Relaxed structures from a DFT study of the etch step (*Si)2SiF2 + H(g) → (*Si)SiHF2 + *Si• (H• breaking the Si-Si back bond; once the site has reacted with 1 F2) on Si(100)-(2×1), with one F on each dimer atom

They can include metastable forms and reference structures, such as a clean host or a free molecule. Learned potentials proposed many of the starting structures, and made any amorphous part.

A slab (F10H17Si56, net moment 1 μB), relaxed in r2SCAN+rVV10 with the first 32 atoms held:
83
Lattice="10.8715 0 0 0 10.8715 0 0 0 25" pbc="T T F"
H 0.806 0.806 6.004
H 6.24 0.804 6
H 1.912 1.912 6.004
H 7.35 1.914 6
H 3.523 3.523 6.004
H 8.957 3.522 6
H 4.63 4.63 6.004
H 10.068 4.632 6
H 0.804 6.24 6
H 6.241 6.241 6.004
H 1.914 7.35 6
H 7.348 7.348 6.004
H 3.522 8.957 6
H 8.959 8.959 6.004
H 4.632 10.068 6
H 10.066 10.066 6.004
Si 0 0 6.927
Si 5.436 0 6.927
Si 2.718 2.718 6.927
Si 8.154 2.718 6.927
Si 0 5.436 6.927
Si 5.436 5.436 6.927
Si 2.718 8.154 6.927
Si 8.154 8.154 6.927
Si 4.077 1.359 8.286
Si 9.513 1.359 8.286
Si 1.359 4.077 8.286
Si 6.795 4.077 8.286
Si 4.077 6.795 8.286
Si 9.513 6.795 8.286
Si 1.359 9.513 8.286
Si 6.795 9.513 8.286
Si 5.459 2.694 9.641
Si 10.868 2.721 9.648
Si 8.156 5.422 9.639
Si 2.694 5.464 9.64
Si 0.013 8.142 9.638
Si 5.421 8.159 9.64
Si 2.734 10.863 9.636
Si 8.141 0.02 9.656
Si 4.079 4.082 10.916
Si 1.384 1.354 10.976
Si 9.509 4.073 11.025
Si 6.772 6.775 10.962
Si 4.077 9.52 11.027
Si 9.526 9.509 10.96
Si 6.791 1.357 11.077
Si 1.35 6.81 11.057
Si 2.75 2.757 12.281
Si 5.401 5.401 12.302
Si 8.135 8.15 12.263
Si 0.019 10.869 12.301
Si 8.181 2.723 12.433
Si 10.832 5.446 12.41
Si 2.72 8.19 12.412
Si 5.413 10.854 12.445
Si 9.562 1.294 13.742
Si 4.014 1.41 13.726
Si 1.356 4.032 13.671
Si 6.791 4.146 13.725
Si 4.118 6.788 13.706
Si 9.453 6.859 13.716
Si 6.841 9.464 13.729
Si 1.499 9.434 14.057
Si 0.447 2.281 14.938
Si 7.662 5.962 14.946
Si 5.929 7.666 14.939
Si 8.654 10.355 14.934
Si 2.191 0.629 14.991
Si 5.601 2.581 15
Si 2.584 5.533 14.974
Si 10.331 8.647 14.959
H 2.361 8.851 15.191
F 6.689 1.464 15.374
F 1.471 6.509 15.575
F 3.266 4.861 16.234
F 0.043 2.729 16.42
F 5.096 3.098 16.404
F 8.048 5.563 16.446
F 5.525 8.049 16.44
F 2.603 0.367 16.516
F 10.514 8.289 16.509
F 8.367 10.643 16.479

A slab (F10H17Si56, net moment 1 μB), relaxed in r2SCAN+rVV10 with the first 32 atoms held:
83
Lattice="10.8715 0 0 0 10.8715 0 0 0 25" pbc="T T F"
H 0.806 0.806 6.004
H 6.24 0.804 6
H 1.912 1.912 6.004
H 7.35 1.914 6
H 3.523 3.523 6.004
H 8.957 3.522 6
H 4.63 4.63 6.004
H 10.068 4.632 6
H 0.804 6.24 6
H 6.241 6.241 6.004
H 1.914 7.35 6
H 7.348 7.348 6.004
H 3.522 8.957 6
H 8.959 8.959 6.004
H 4.632 10.068 6
H 10.066 10.066 6.004
Si 0 0 6.927
Si 5.436 0 6.927
Si 2.718 2.718 6.927
Si 8.154 2.718 6.927
Si 0 5.436 6.927
Si 5.436 5.436 6.927
Si 2.718 8.154 6.927
Si 8.154 8.154 6.927
Si 4.077 1.359 8.286
Si 9.513 1.359 8.286
Si 1.359 4.077 8.286
Si 6.795 4.077 8.286
Si 4.077 6.795 8.286
Si 9.513 6.795 8.286
Si 1.359 9.513 8.286
Si 6.795 9.513 8.286
Si 8.136 0.016 9.643
Si 5.455 2.691 9.64
Si 10.867 2.733 9.646
Si 8.171 5.418 9.632
Si 2.694 5.455 9.644
Si 0.018 8.13 9.644
Si 5.418 8.164 9.64
Si 2.724 0.009 9.655
Si 4.086 4.081 10.922
Si 6.802 6.789 10.932
Si 9.516 9.512 10.933
Si 1.383 1.41 10.996
Si 9.51 4.072 11.036
Si 4.061 9.504 11.038
Si 6.786 1.347 11.065
Si 1.344 6.779 11.073
Si 2.771 2.792 12.348
Si 5.443 5.411 12.254
Si 8.149 8.154 12.266
Si 0.008 10.87 12.262
Si 8.168 2.712 12.426
Si 2.711 8.15 12.436
Si 5.42 10.836 12.436
Si 10.834 5.418 12.455
Si 4.187 6.78 13.635
Si 9.524 1.265 13.712
Si 4.021 1.36 13.729
Si 6.784 4.133 13.699
Si 9.441 6.845 13.738
Si 6.821 9.434 13.734
Si 1.293 9.539 13.725
Si 1.354 4.035 13.78
Si 2.194 0.468 14.925
Si 0.455 2.15 14.898
Si 7.643 5.935 14.949
Si 5.915 7.626 14.944
Si 10.348 8.656 14.933
Si 8.626 10.345 14.93
Si 5.401 2.761 14.994
F 2.046 6.794 15.577
Si 1.599 5.27 15.778
F 6.328 1.866 15.93
F 4.503 3.669 15.956
F 0.058 5.386 16.172
F 2.577 0.117 16.441
F 0.126 2.524 16.427
F 5.506 8.022 16.439
F 7.992 5.527 16.456
F 10.69 8.335 16.463
F 8.297 10.703 16.454
H 2.354 4.713 16.906

A slab (F10H17Si56, net moment 1 μB), relaxed in r2SCAN+rVV10 with the first 32 atoms held:
83
Lattice="10.8715 0 0 0 10.8715 0 0 0 25" pbc="T T F"
H 0.806 0.806 6.004
H 6.24 0.804 6
H 1.912 1.912 6.004
H 7.35 1.914 6
H 3.523 3.523 6.004
H 8.957 3.522 6
H 4.63 4.63 6.004
H 10.068 4.632 6
H 0.804 6.24 6
H 6.241 6.241 6.004
H 1.914 7.35 6
H 7.348 7.348 6.004
H 3.522 8.957 6
H 8.959 8.959 6.004
H 4.632 10.068 6
H 10.066 10.066 6.004
Si 0 0 6.927
Si 5.436 0 6.927
Si 2.718 2.718 6.927
Si 8.154 2.718 6.927
Si 0 5.436 6.927
Si 5.436 5.436 6.927
Si 2.718 8.154 6.927
Si 8.154 8.154 6.927
Si 4.077 1.359 8.286
Si 9.513 1.359 8.286
Si 1.359 4.077 8.286
Si 6.795 4.077 8.286
Si 4.077 6.795 8.286
Si 9.513 6.795 8.286
Si 1.359 9.513 8.286
Si 6.795 9.513 8.286
Si 8.135 0.017 9.643
Si 5.456 2.692 9.642
Si 10.868 2.732 9.644
Si 8.168 5.418 9.633
Si 2.695 5.456 9.644
Si 0.018 8.131 9.644
Si 5.42 8.162 9.639
Si 2.725 0.007 9.655
Si 4.087 4.083 10.923
Si 6.798 6.788 10.939
Si 9.516 9.514 10.933
Si 1.385 1.41 10.992
Si 9.506 4.067 11.03
Si 4.069 9.504 11.035
Si 6.788 1.348 11.07
Si 1.344 6.779 11.072
Si 0.004 0.008 12.26
Si 2.771 2.792 12.343
Si 5.435 5.412 12.269
Si 8.149 8.155 12.265
Si 8.171 2.714 12.431
Si 10.831 5.41 12.443
Si 2.714 8.154 12.435
Si 5.42 10.837 12.439
Si 9.535 1.274 13.725
Si 4.02 1.365 13.729
Si 6.784 4.134 13.707
Si 4.182 6.786 13.656
Si 9.444 6.842 13.73
Si 6.829 9.439 13.736
Si 1.298 9.553 13.714
Si 1.356 4.034 13.773
Si 2.197 0.475 14.932
Si 0.463 2.167 14.923
Si 10.358 8.655 14.914
Si 8.639 10.343 14.936
Si 5.485 2.677 14.999
Si 7.654 5.934 14.956
Si 5.928 7.631 14.956
H 1.885 6.917 15.278
Si 1.646 5.491 15.599
F 6.507 1.677 15.713
F 4.719 3.454 16.148
F 0.177 5.423 16.213
F 2.587 0.094 16.437
F 0.112 2.528 16.443
F 5.521 8.039 16.447
F 10.737 8.321 16.435
F 8.02 5.527 16.457
F 8.34 10.659 16.473
F 2.657 5.05 16.724

A slab (F10H17Si56, net moment 1 μB), relaxed in r2SCAN+rVV10 with the first 32 atoms held:
83
Lattice="10.8715 0 0 0 10.8715 0 0 0 25" pbc="T T F"
H 0.806 0.806 6.004
H 6.24 0.804 6
H 1.912 1.912 6.004
H 7.35 1.914 6
H 3.523 3.523 6.004
H 8.957 3.522 6
H 4.63 4.63 6.004
H 10.068 4.632 6
H 0.804 6.24 6
H 6.241 6.241 6.004
H 1.914 7.35 6
H 7.348 7.348 6.004
H 3.522 8.957 6
H 8.959 8.959 6.004
H 4.632 10.068 6
H 10.066 10.066 6.004
Si 0 0 6.927
Si 5.436 0 6.927
Si 2.718 2.718 6.927
Si 8.154 2.718 6.927
Si 0 5.436 6.927
Si 5.436 5.436 6.927
Si 2.718 8.154 6.927
Si 8.154 8.154 6.927
Si 4.077 1.359 8.286
Si 9.513 1.359 8.286
Si 1.359 4.077 8.286
Si 6.795 4.077 8.286
Si 4.077 6.795 8.286
Si 9.513 6.795 8.286
Si 1.359 9.513 8.286
Si 6.795 9.513 8.286
Si 8.134 0.017 9.642
Si 5.454 2.691 9.641
Si 10.87 2.73 9.644
Si 8.17 5.418 9.631
Si 2.695 5.456 9.644
Si 0.019 8.13 9.644
Si 5.417 8.165 9.64
Si 2.726 0.008 9.656
Si 4.085 4.082 10.924
Si 6.799 6.788 10.932
Si 9.517 9.515 10.93
Si 1.385 1.41 10.998
Si 9.509 4.066 11.028
Si 4.064 9.504 11.041
Si 6.782 1.345 11.068
Si 1.347 6.781 11.073
Si 5.44 5.412 12.26
Si 8.143 8.161 12.258
Si 0.009 10.87 12.262
Si 8.169 2.71 12.421
Si 2.771 2.794 12.352
Si 10.834 5.412 12.441
Si 2.713 8.151 12.443
Si 5.414 10.838 12.446
Si 4.184 6.778 13.648
Si 9.519 1.259 13.71
Si 4.017 1.369 13.742
Si 6.788 4.13 13.694
Si 9.442 6.846 13.713
Si 6.819 9.431 13.739
Si 1.298 9.547 13.728
Si 1.345 4.036 13.778
Si 2.187 0.478 14.94
Si 0.441 2.157 14.897
Si 7.656 5.932 14.937
Si 10.351 8.648 14.917
Si 8.631 10.335 14.932
Si 5.465 2.711 15
Si 5.92 7.618 14.954
F 2.018 6.79 15.575
F 6.457 1.741 15.79
Si 1.495 5.29 15.765
F 4.674 3.56 16.085
H 0.093 5.41 16.219
F 0.077 2.566 16.41
F 8.069 5.521 16.43
F 10.678 8.289 16.445
F 2.566 0.116 16.453
F 5.524 8.017 16.451
F 8.333 10.668 16.466
F 2.365 4.638 16.904

A slab (F10H17Si56, net moment 1 μB), relaxed in r2SCAN+rVV10 with the first 32 atoms held:
83
Lattice="10.8715 0 0 0 10.8715 0 0 0 25" pbc="T T F"
H 0.806 0.806 6.004
H 6.24 0.804 6
H 1.912 1.912 6.004
H 7.35 1.914 6
H 3.523 3.523 6.004
H 8.958 3.522 6
H 4.63 4.63 6.004
H 10.068 4.632 6
H 0.804 6.24 6
H 6.241 6.241 6.004
H 7.348 7.348 6.004
H 1.914 7.35 6
H 3.522 8.958 6
H 8.959 8.959 6.004
H 4.632 10.068 6
H 10.066 10.066 6.004
Si 0 0 6.927
Si 5.436 0 6.927
Si 2.718 2.718 6.927
Si 8.154 2.718 6.927
Si 0 5.436 6.927
Si 5.436 5.436 6.927
Si 2.718 8.154 6.927
Si 8.154 8.154 6.927
Si 4.077 1.359 8.286
Si 9.513 1.359 8.286
Si 1.359 4.077 8.286
Si 6.795 4.077 8.286
Si 4.077 6.795 8.286
Si 9.513 6.795 8.286
Si 1.359 9.513 8.286
Si 6.795 9.513 8.286
Si 8.136 0.016 9.643
Si 5.455 2.692 9.639
Si 10.868 2.733 9.647
Si 8.172 5.418 9.632
Si 2.694 5.455 9.644
Si 0.018 8.13 9.644
Si 5.418 8.164 9.64
Si 2.725 0.009 9.655
Si 4.086 4.081 10.922
Si 6.802 6.789 10.932
Si 9.516 9.512 10.932
Si 1.383 1.41 10.997
Si 9.511 4.072 11.037
Si 4.062 9.504 11.038
Si 6.786 1.347 11.065
Si 1.344 6.779 11.073
Si 2.771 2.792 12.349
Si 5.442 5.413 12.254
Si 8.15 8.153 12.266
Si 0.008 10.869 12.262
Si 8.167 2.712 12.426
Si 2.711 8.149 12.437
Si 5.421 10.837 12.437
Si 10.835 5.419 12.455
Si 4.182 6.776 13.636
Si 9.522 1.263 13.711
Si 4.021 1.36 13.73
Si 6.783 4.133 13.698
Si 9.441 6.845 13.739
Si 6.821 9.433 13.734
Si 1.294 9.539 13.726
Si 1.355 4.036 13.78
Si 2.193 0.469 14.926
Si 0.452 2.15 14.895
Si 7.641 5.936 14.949
Si 5.911 7.625 14.941
Si 10.348 8.655 14.933
Si 8.625 10.344 14.931
Si 5.397 2.767 14.995
F 2.095 6.758 15.631
Si 1.597 5.246 15.794
F 6.319 1.877 15.942
F 4.493 3.68 15.948
F 0.05 5.4 16.153
F 2.574 0.121 16.443
F 0.119 2.528 16.422
F 5.504 8.022 16.437
F 7.989 5.528 16.456
F 10.698 8.332 16.461
F 8.295 10.704 16.453
H 2.305 4.643 16.929

A slab (F10H17Si56), relaxed in r2SCAN+rVV10 with the first 32 atoms held:
83
Lattice="10.8715 0 0 0 10.8715 0 0 0 25" pbc="T T F"
H 0.806 0.806 6.004
H 6.24 0.804 6
H 1.912 1.912 6.004
H 7.35 1.914 6
H 3.523 3.523 6.004
H 8.957 3.522 6
H 4.63 4.63 6.004
H 10.068 4.632 6
H 0.804 6.24 6
H 6.241 6.241 6.004
H 1.914 7.35 6
H 7.348 7.348 6.004
H 3.522 8.957 6
H 8.959 8.959 6.004
H 4.632 10.068 6
H 10.066 10.066 6.004
Si 0 0 6.927
Si 5.436 0 6.927
Si 2.718 2.718 6.927
Si 8.154 2.718 6.927
Si 0 5.436 6.927
Si 5.436 5.436 6.927
Si 2.718 8.154 6.927
Si 8.154 8.154 6.927
Si 4.077 1.359 8.286
Si 9.513 1.359 8.286
Si 1.359 4.077 8.286
Si 6.795 4.077 8.286
Si 4.077 6.795 8.286
Si 9.513 6.795 8.286
Si 1.359 9.513 8.286
Si 6.795 9.513 8.286
Si 8.136 0.017 9.645
Si 5.453 2.696 9.641
Si 10.865 2.732 9.643
Si 8.166 5.423 9.628
Si 2.696 5.455 9.644
Si 0.022 8.13 9.647
Si 5.416 8.161 9.639
Si 2.728 10.87 9.642
Si 4.068 4.07 10.932
Si 6.784 6.779 10.937
Si 9.511 9.504 10.936
Si 1.37 1.38 10.969
Si 9.509 4.079 11.029
Si 4.063 9.5 11.039
Si 6.784 1.355 11.067
Si 1.355 6.78 11.081
Si 2.742 2.746 12.312
Si 5.436 5.401 12.261
Si 8.134 8.152 12.262
Si 0.002 10.867 12.26
Si 8.165 2.73 12.423
Si 10.829 5.43 12.446
Si 5.414 10.843 12.433
Si 2.7 8.176 12.455
Si 4.344 6.947 13.59
Si 9.543 1.297 13.697
Si 4.005 1.36 13.722
Si 1.296 3.955 13.725
Si 6.785 4.145 13.714
Si 9.452 6.868 13.729
Si 6.858 9.487 13.724
Si 1.282 9.561 13.749
Si 0.437 2.156 14.938
Si 7.671 5.954 14.941
Si 10.329 8.684 14.937
Si 8.647 10.396 14.916
Si 2.189 0.486 14.952
Si 5.439 2.712 14.977
H 3.635 5.79 14.978
Si 6.019 7.709 14.97
Si 2.253 5.255 15.41
F 1.425 6.614 15.5
F 6.401 1.763 15.822
F 4.588 3.56 16.033
F 0.027 2.571 16.43
F 8.063 5.529 16.436
F 8.317 10.726 16.445
F 2.596 0.113 16.455
F 5.528 8.062 16.452
F 10.605 8.391 16.486
F 2.241 4.645 16.861

A slab (F10H17Si56, net moment 1 μB), relaxed in r2SCAN+rVV10 with the first 32 atoms held:
83
Lattice="10.8715 0 0 0 10.8715 0 0 0 25" pbc="T T F"
H 0.806 0.806 6.004
H 6.24 0.804 6
H 1.912 1.912 6.004
H 7.35 1.914 6
H 3.523 3.523 6.004
H 8.957 3.522 6
H 4.63 4.63 6.004
H 10.068 4.632 6
H 0.804 6.24 6
H 6.241 6.241 6.004
H 1.914 7.35 6
H 7.348 7.348 6.004
H 3.522 8.957 6
H 8.959 8.959 6.004
H 4.632 10.068 6
H 10.066 10.066 6.004
Si 0 0 6.927
Si 5.436 0 6.927
Si 2.718 2.718 6.927
Si 8.154 2.718 6.927
Si 0 5.436 6.927
Si 5.436 5.436 6.927
Si 2.718 8.154 6.927
Si 8.154 8.154 6.927
Si 4.077 1.359 8.286
Si 9.513 1.359 8.286
Si 1.359 4.077 8.286
Si 6.795 4.077 8.286
Si 4.077 6.795 8.286
Si 9.513 6.795 8.286
Si 1.359 9.513 8.286
Si 6.795 9.513 8.286
Si 8.136 0.016 9.642
Si 5.455 2.691 9.639
Si 10.867 2.733 9.646
Si 8.171 5.418 9.632
Si 2.694 5.455 9.643
Si 0.019 8.13 9.644
Si 5.418 8.164 9.64
Si 2.725 0.009 9.655
Si 4.086 4.081 10.922
Si 6.802 6.79 10.932
Si 9.517 9.513 10.932
Si 1.383 1.41 10.995
Si 9.51 4.071 11.036
Si 4.062 9.504 11.038
Si 6.786 1.347 11.065
Si 1.344 6.778 11.073
Si 0.008 -0.001 12.262
Si 2.771 2.792 12.348
Si 5.443 5.411 12.254
Si 8.149 8.154 12.265
Si 8.167 2.712 12.427
Si 2.711 8.149 12.439
Si 5.42 10.837 12.437
Si 10.834 5.418 12.454
Si 4.19 6.783 13.636
Si 9.524 1.265 13.713
Si 4.021 1.361 13.729
Si 6.784 4.133 13.701
Si 9.441 6.845 13.736
Si 6.822 9.435 13.733
Si 1.293 9.54 13.725
Si 1.352 4.034 13.778
Si 2.194 0.469 14.926
Si 0.455 2.15 14.897
Si 7.645 5.936 14.95
Si 5.918 7.627 14.945
Si 10.349 8.655 14.931
Si 8.627 10.344 14.93
Si 5.402 2.76 14.996
F 2.051 6.788 15.578
Si 1.599 5.266 15.778
F 6.33 1.863 15.93
F 4.505 3.666 15.96
F 0.058 5.388 16.169
F 2.577 0.118 16.441
F 0.127 2.528 16.425
F 5.509 8.025 16.44
F 7.995 5.527 16.456
F 10.693 8.331 16.46
F 8.298 10.701 16.454
H 2.35 4.703 16.906

A slab (F10H17Si56, net moment 1 μB), relaxed in r2SCAN+rVV10 with the first 32 atoms held:
83
Lattice="10.8715 0 0 0 10.8715 0 0 0 25" pbc="T T F"
H 0.806 0.806 6.004
H 6.24 0.804 6
H 1.912 1.912 6.004
H 7.35 1.914 6
H 3.523 3.523 6.004
H 8.957 3.522 6
H 4.63 4.63 6.004
H 10.068 4.632 6
H 0.804 6.24 6
H 6.241 6.241 6.004
H 1.914 7.35 6
H 7.348 7.348 6.004
H 3.522 8.957 6
H 8.959 8.959 6.004
H 4.632 10.068 6
H 10.066 10.066 6.004
Si 0 0 6.927
Si 5.436 0 6.927
Si 2.718 2.718 6.927
Si 8.154 2.718 6.927
Si 0 5.436 6.927
Si 5.436 5.436 6.927
Si 2.718 8.154 6.927
Si 8.154 8.154 6.927
Si 4.077 1.359 8.286
Si 9.513 1.359 8.286
Si 1.359 4.077 8.286
Si 6.795 4.077 8.286
Si 4.077 6.795 8.286
Si 9.513 6.795 8.286
Si 1.359 9.513 8.286
Si 6.795 9.513 8.286
Si 8.136 0.016 9.643
Si 5.455 2.691 9.639
Si 10.868 2.732 9.647
Si 8.172 5.417 9.632
Si 2.694 5.455 9.644
Si 0.018 8.13 9.643
Si 5.418 8.164 9.64
Si 2.724 0.009 9.655
Si 4.085 4.08 10.922
Si 6.803 6.79 10.932
Si 9.517 9.513 10.932
Si 1.383 1.41 10.996
Si 9.511 4.071 11.037
Si 4.063 9.505 11.038
Si 6.786 1.347 11.065
Si 1.343 6.779 11.072
Si 2.771 2.791 12.349
Si 5.443 5.411 12.253
Si 8.151 8.154 12.265
Si 0.008 10.869 12.263
Si 8.168 2.711 12.426
Si 2.709 8.151 12.436
Si 5.421 10.837 12.438
Si 10.835 5.418 12.455
Si 4.19 6.786 13.629
Si 9.522 1.262 13.712
Si 4.021 1.36 13.731
Si 6.784 4.133 13.699
Si 9.442 6.845 13.738
Si 6.822 9.434 13.733
Si 1.293 9.54 13.727
Si 1.354 4.034 13.779
Si 2.193 0.469 14.927
Si 0.453 2.15 14.896
Si 7.643 5.935 14.949
Si 5.916 7.626 14.944
Si 10.349 8.654 14.933
Si 8.626 10.343 14.932
Si 5.398 2.766 14.995
F 2.1 6.757 15.619
Si 1.6 5.247 15.791
F 6.321 1.876 15.941
F 4.495 3.681 15.947
F 0.055 5.403 16.155
F 2.575 0.121 16.444
F 0.122 2.53 16.423
F 5.505 8.022 16.439
F 7.99 5.528 16.456
F 10.7 8.329 16.461
F 8.295 10.702 16.454
H 2.312 4.65 16.926
